Relaxed surfaces of CdMg2O3 (Immm)

Miller indices refer to the conventional cell with roughly a = 3.1 Å, b = 9.3 Å, c = 4.4 Å. A slab's termination, or an adsorbate's site, needn't be the most stable one. Unless it was free, the lattice is the bulk crystal's, which may come from another functional.

A (001) slab (5 Cd, 10 Mg and 15 O atoms), relaxed in r2SCAN+rVV10:
30
Lattice="3.0735 0 0 0 9.3551 0 0 0 23.2378" pbc="T T F"
Cd 1.537 4.678 7.077
O 0 0 7.171
O 0 2.961 7.231
O 0 6.395 7.231
Mg 1.537 1.538 7.312
Mg 1.537 7.817 7.312
Cd 0 0 9.415
O 1.537 1.738 9.426
Mg 0 3.137 9.401
O 1.537 4.678 9.378
Mg 0 6.218 9.401
O 1.537 7.617 9.426
O 0 0 11.619
Mg 1.537 1.587 11.619
O 0 2.956 11.619
Cd 1.537 4.678 11.619
O 0 6.399 11.619
Mg 1.537 7.768 11.619
Cd 0 0 13.823
O 1.537 1.738 13.812
Mg 0 3.137 13.837
Mg 0 6.218 13.837
O 1.537 7.617 13.812
O 1.537 4.678 13.86
Mg 1.537 1.538 15.926
Mg 1.537 7.817 15.926
O 0 2.961 16.007
O 0 6.395 16.007
O 0 0 16.067
Cd 1.537 4.678 16.161

A (130) slab (5 Cd, 10 Mg and 15 O atoms), relaxed in r2SCAN+rVV10:
30
Lattice="4.4289 0 0 -2.2145 6.5676 0 0 0 23.3791" pbc="T T F"
O 0 2.036 7.179
Cd 0 4.342 7.192
O 2.214 0.058 7.372
Mg 2.214 2.114 7.391
O 2.214 4.28 7.377
Mg 2.214 6.55 7.399
O 2.214 6.427 9.394
O 2.214 2.122 9.517
Cd 0 2.197 9.502
Mg 2.214 4.363 9.506
Mg 0 6.516 9.483
O 0 4.478 9.6
O 2.214 4.25 11.561
Cd 0 0 11.69
O 2.214 0 11.69
Mg 2.214 2.191 11.709
Mg 0 4.376 11.67
O 0 2.318 11.818
O 2.214 2.089 13.78
Mg 2.214 0.052 13.896
Mg 0 2.204 13.873
O 0 4.445 13.862
Cd 2.214 4.371 13.877
O 0 0.141 13.985
Mg 0 0.018 15.98
O 0 2.288 16.003
Mg 0 4.454 15.988
O 0 6.51 16.007
Cd 2.214 2.225 16.187
O 2.214 4.532 16.2
